Relaxed structures: Pm-3m ScPt3(100) on R-3m KLaS2(10-14)

5 cells of ScPt3(100) on 2 of KLaS2(10-14), with [02-1] along [1-210]; the film is strained by −1.2% and −3.8% in the plane and +2.8% along its normal. The learned potential PET-MAD placed the film on the substrate, for up to three pairs of terminations. DFT then relaxed up to 6 Å on each side of the interface, with the rest of the substrate held and the rest of the film rigid, and the same atoms of each slab alone.

The interface (12 K, 12 La, 45 Pt, 24 S and 15 Sc atoms), relaxed in r2SCAN+rVV10:
108
Lattice="8.5438 0 0 0 8.7787 0 0 0 43.2" pbc="T T F"
S 0 0.869 7.552
S 4.272 0.869 7.552
K 2.138 7.196 7.606
K 6.409 7.196 7.606
La 2.136 2.693 7.794
La 6.408 2.693 7.794
S 4.269 4.708 7.831
S 8.541 4.708 7.831
S 2.134 2.88 10.592
S 6.406 2.88 10.592
K 4.269 0.458 10.709
K 8.541 0.458 10.709
La 4.27 4.882 10.692
La 8.542 4.882 10.692
S 2.131 6.835 10.853
S 6.402 6.835 10.853
S 0 4.967 13.604
S 4.272 4.967 13.604
K 2.136 2.542 13.76
K 6.408 2.542 13.76
La 2.136 6.931 13.76
La 6.408 6.931 13.76
S 0 0.118 13.916
S 4.272 0.118 13.916
S 2.136 7.046 16.664
S 6.408 7.046 16.664
La 0 0.232 16.821
La 4.272 0.232 16.821
K 0 4.621 16.821
K 4.272 4.621 16.821
S 2.136 2.196 16.977
S 6.408 2.196 16.977
S 4.236 0.336 19.682
S 8.517 0.345 19.688
K 2.099 6.673 19.85
La 2.106 2.337 19.861
La 6.366 2.299 19.895
K 6.375 6.699 19.888
S 8.478 4.276 20.037
S 4.26 4.289 20.073
S 2.05 2.356 22.719
K 0.023 8.727 22.728
K 4.074 8.722 22.707
S 6.282 2.254 22.814
La 4.18 4.263 23.018
La 8.48 4.327 22.957
S 2.021 6.312 23.001
S 6.3 6.382 23.532
Pt 5.581 2.143 25.267
Pt 1.362 6.637 25.308
Pt 2.976 3.039 25.446
Pt 6.455 4.785 25.412
Pt 7.343 7.469 25.424
Pt 2.183 0.458 25.515
Pt 8.169 1.321 25.542
Pt 0.485 3.891 25.595
Pt 3.862 5.721 25.55
Pt 4.749 8.334 25.576
Sc 6.46 0.443 27.428
Sc 4.707 3.925 27.401
Sc 8.144 5.701 27.434
Pt 0.442 8.251 27.442
Pt 3.936 1.35 27.45
Sc 1.312 2.136 27.495
Pt 7.23 3.093 27.456
Pt 2.16 4.849 27.483
Pt 5.59 6.566 27.49
Sc 3.004 7.491 27.457
Pt 2.17 0.427 29.488
Pt 8.143 1.307 29.479
Pt 5.585 2.193 29.515
Pt 3.021 3.063 29.508
Pt 0.455 3.939 29.498
Pt 6.437 4.823 29.507
Pt 3.879 5.698 29.513
Pt 1.314 6.572 29.513
Pt 7.295 7.458 29.508
Pt 4.734 8.338 29.509
Sc 6.441 0.432 31.541
Pt 3.877 1.312 31.529
Sc 1.315 2.188 31.541
Pt 7.295 3.067 31.529
Sc 4.733 3.943 31.541
Pt 2.168 4.823 31.529
Sc 8.15 5.699 31.541
Pt 5.586 6.579 31.529
Sc 3.024 7.455 31.541
Pt 0.46 8.335 31.529
Pt 2.17 0.434 33.577
Pt 8.149 1.312 33.581
Pt 5.588 2.189 33.577
Pt 3.023 3.067 33.581
Pt 0.462 3.945 33.577
Pt 6.44 4.823 33.581
Pt 3.879 5.701 33.577
Pt 1.314 6.579 33.581
Pt 7.297 7.457 33.577
Pt 4.731 8.335 33.581
Pt 3.878 1.313 35.582
Pt 7.295 3.068 35.582
Pt 2.169 4.824 35.582
Pt 5.587 6.58 35.582
Pt 0.46 8.335 35.582
Sc 6.441 0.432 35.728
Sc 1.315 2.188 35.728
Sc 4.732 3.944 35.728
Sc 8.15 5.699 35.728
Sc 3.023 7.455 35.728

The strained slab of Pm-3m ScPt3(100) alone (45 Pt and 15 Sc atoms), relaxed in r2SCAN+rVV10:
60
Lattice="8.5438 0 0 0 8.7787 0 0 0 24" pbc="T T F"
Pt 2.11 0.429 6.896
Pt 8.091 1.306 6.89
Pt 5.527 2.185 6.895
Pt 2.964 3.062 6.89
Pt 0.401 3.94 6.896
Pt 6.382 4.818 6.89
Pt 3.819 5.696 6.896
Pt 1.256 6.574 6.89
Pt 7.236 7.452 6.895
Pt 4.673 8.33 6.89
Sc 6.381 0.429 8.799
Pt 3.818 1.307 8.849
Sc 1.255 2.185 8.799
Pt 7.236 3.063 8.849
Sc 4.673 3.94 8.799
Pt 2.109 4.818 8.849
Sc 8.09 5.696 8.799
Pt 5.527 6.574 8.849
Sc 2.964 7.452 8.799
Pt 0.401 8.33 8.848
Pt 2.109 0.429 10.879
Pt 8.09 1.307 10.88
Pt 5.527 2.185 10.879
Pt 2.964 3.063 10.88
Pt 0.401 3.941 10.879
Pt 6.381 4.819 10.88
Pt 3.818 5.696 10.879
Pt 1.255 6.574 10.88
Pt 7.236 7.452 10.879
Pt 4.672 8.33 10.88
Sc 6.382 0.428 12.912
Pt 3.818 1.308 12.9
Sc 1.256 2.184 12.912
Pt 7.235 3.064 12.9
Sc 4.673 3.94 12.912
Pt 2.109 4.819 12.9
Sc 8.091 5.696 12.912
Pt 5.526 6.575 12.9
Sc 2.964 7.451 12.912
Pt 0.4 8.331 12.9
Pt 2.111 0.43 14.949
Pt 5.528 2.186 14.949
Pt 0.402 3.942 14.949
Pt 3.82 5.697 14.949
Pt 7.237 7.453 14.949
Pt 8.09 1.308 14.953
Pt 2.963 3.064 14.953
Pt 6.381 4.82 14.953
Pt 1.254 6.575 14.953
Pt 4.672 8.331 14.953
Pt 3.818 1.309 16.954
Pt 7.236 3.065 16.954
Pt 2.11 4.821 16.954
Pt 5.527 6.576 16.954
Pt 0.401 8.332 16.954
Sc 6.382 0.429 17.1
Sc 1.255 2.185 17.1
Sc 4.673 3.94 17.1
Sc 8.09 5.696 17.1
Sc 2.964 7.452 17.1

The interface (12 K, 12 La, 45 Pt, 24 S and 15 Sc atoms), relaxed in r2SCAN+rVV10:
108
Lattice="8.5438 0 0 0 8.7787 0 0 0 43.2" pbc="T T F"
S 0 0.869 7.455
S 4.272 0.869 7.455
K 2.138 7.196 7.509
K 6.409 7.196 7.509
La 2.136 2.693 7.697
La 6.408 2.693 7.697
S 4.269 4.708 7.733
S 8.541 4.708 7.733
S 2.134 2.88 10.495
S 6.406 2.88 10.495
K 4.269 0.458 10.612
K 8.541 0.458 10.612
La 4.27 4.882 10.595
La 8.542 4.882 10.595
S 2.131 6.835 10.756
S 6.402 6.835 10.756
S 0 4.967 13.507
S 4.272 4.967 13.507
K 2.136 2.542 13.663
K 6.408 2.542 13.663
La 2.136 6.931 13.663
La 6.408 6.931 13.663
S 0 0.118 13.819
S 4.272 0.118 13.819
S 2.136 7.046 16.567
S 6.408 7.046 16.567
La 0 0.232 16.723
La 4.272 0.232 16.723
K 0 4.621 16.723
K 4.272 4.621 16.723
S 2.136 2.196 16.88
S 6.408 2.196 16.88
S 0.028 0.328 19.603
S 4.256 0.354 19.617
La 6.431 2.325 19.769
La 2.119 2.353 19.775
K 2.166 6.677 19.804
K 6.391 6.706 19.811
S 8.527 4.322 19.932
S 4.287 4.273 20.021
S 6.562 2.206 22.616
K 4.341 0.002 22.669
S 2.056 2.407 22.682
K 0.139 8.652 22.669
La 8.479 4.361 22.93
La 4.261 4.129 22.963
S 2.183 6.317 23.455
S 6.334 6.355 23.474
Sc 7.036 1.594 25.27
Sc 2.039 2.826 25.459
Pt 2.993 5.468 25.581
Pt 6.437 7.682 25.555
Pt 4.587 2.325 25.67
Sc 0.448 6.577 25.678
Pt 1.048 0.418 25.796
Pt 8.191 3.973 25.761
Sc 5.684 4.96 25.763
Sc 3.706 8.344 25.794
Pt 5.518 0.478 27.614
Pt 2.929 1.332 27.708
Pt 6.368 3.088 27.701
Pt 3.802 3.989 27.698
Pt 1.27 4.843 27.742
Pt 7.247 5.743 27.736
Pt 4.665 6.621 27.662
Pt 2.074 7.45 27.711
Pt 0.367 2.204 27.768
Pt 8.026 8.348 27.773
Pt 4.648 2.211 29.729
Sc 5.505 4.834 29.734
Sc 3.807 8.372 29.727
Pt 1.228 0.452 29.77
Sc 7.193 1.33 29.756
Sc 2.097 3.091 29.753
Pt 8.069 3.954 29.761
Pt 2.958 5.734 29.755
Sc 0.382 6.595 29.766
Pt 6.344 7.475 29.757
Pt 5.505 0.455 31.781
Pt 2.942 1.333 31.782
Pt 0.379 2.21 31.781
Pt 6.36 3.089 31.782
Pt 3.797 3.966 31.781
Pt 1.233 4.844 31.782
Pt 7.214 5.722 31.781
Pt 4.651 6.6 31.782
Pt 2.088 7.478 31.781
Pt 8.068 8.356 31.782
Pt 1.232 0.456 33.791
Pt 4.65 2.211 33.791
Pt 8.068 3.967 33.791
Pt 2.941 5.723 33.791
Pt 6.359 7.479 33.791
Sc 7.213 1.333 33.854
Sc 2.087 3.088 33.854
Sc 5.505 4.844 33.854
Sc 0.378 6.6 33.854
Sc 3.796 8.356 33.854
Pt 5.505 0.454 35.77
Pt 2.943 1.332 35.773
Pt 0.379 2.209 35.77
Pt 6.361 3.088 35.773
Pt 3.797 3.965 35.77
Pt 1.235 4.844 35.773
Pt 7.214 5.721 35.77
Pt 4.652 6.599 35.773
Pt 2.088 7.476 35.77
Pt 8.07 8.355 35.773

The strained slab of Pm-3m ScPt3(100) alone (45 Pt and 15 Sc atoms), relaxed in r2SCAN+rVV10:
60
Lattice="8.5438 0 0 0 8.7787 0 0 0 24" pbc="T T F"
Sc 7.223 1.329 6.93
Sc 2.096 3.086 6.93
Sc 5.514 4.841 6.93
Sc 0.388 6.596 6.93
Sc 3.806 8.353 6.93
Pt 1.242 0.452 7.064
Pt 4.66 2.208 7.063
Pt 8.077 3.964 7.064
Pt 2.951 5.72 7.063
Pt 6.369 7.475 7.063
Pt 5.514 0.452 9.041
Pt 0.388 2.208 9.041
Pt 3.805 3.964 9.041
Pt 7.223 5.719 9.041
Pt 2.096 7.475 9.041
Pt 2.951 1.33 9.053
Pt 6.368 3.085 9.054
Pt 1.242 4.841 9.054
Pt 4.66 6.597 9.054
Pt 8.077 8.352 9.054
Pt 1.242 0.452 11.08
Sc 7.223 1.33 11.074
Pt 4.66 2.208 11.08
Sc 2.096 3.085 11.074
Pt 8.077 3.963 11.08
Sc 5.514 4.841 11.074
Pt 2.951 5.719 11.08
Sc 0.388 6.597 11.074
Pt 6.368 7.475 11.08
Sc 3.805 8.353 11.074
Pt 5.514 0.452 13.107
Pt 2.951 1.33 13.108
Pt 0.388 2.207 13.107
Pt 6.368 3.085 13.108
Pt 3.805 3.963 13.107
Pt 1.242 4.841 13.108
Pt 7.223 5.719 13.107
Pt 4.659 6.597 13.108
Pt 2.096 7.474 13.107
Pt 8.077 8.353 13.108
Pt 1.241 0.453 15.117
Pt 4.659 2.208 15.117
Pt 8.076 3.964 15.117
Pt 2.95 5.72 15.117
Pt 6.367 7.475 15.117
Sc 7.222 1.329 15.18
Sc 2.096 3.085 15.18
Sc 5.513 4.841 15.18
Sc 0.387 6.597 15.18
Sc 3.804 8.352 15.18
Pt 5.514 0.45 17.096
Pt 2.952 1.329 17.098
Pt 0.388 2.206 17.096
Pt 6.369 3.085 17.098
Pt 3.805 3.962 17.096
Pt 1.243 4.841 17.098
Pt 7.223 5.718 17.096
Pt 4.661 6.596 17.098
Pt 2.097 7.473 17.096
Pt 8.078 8.352 17.098
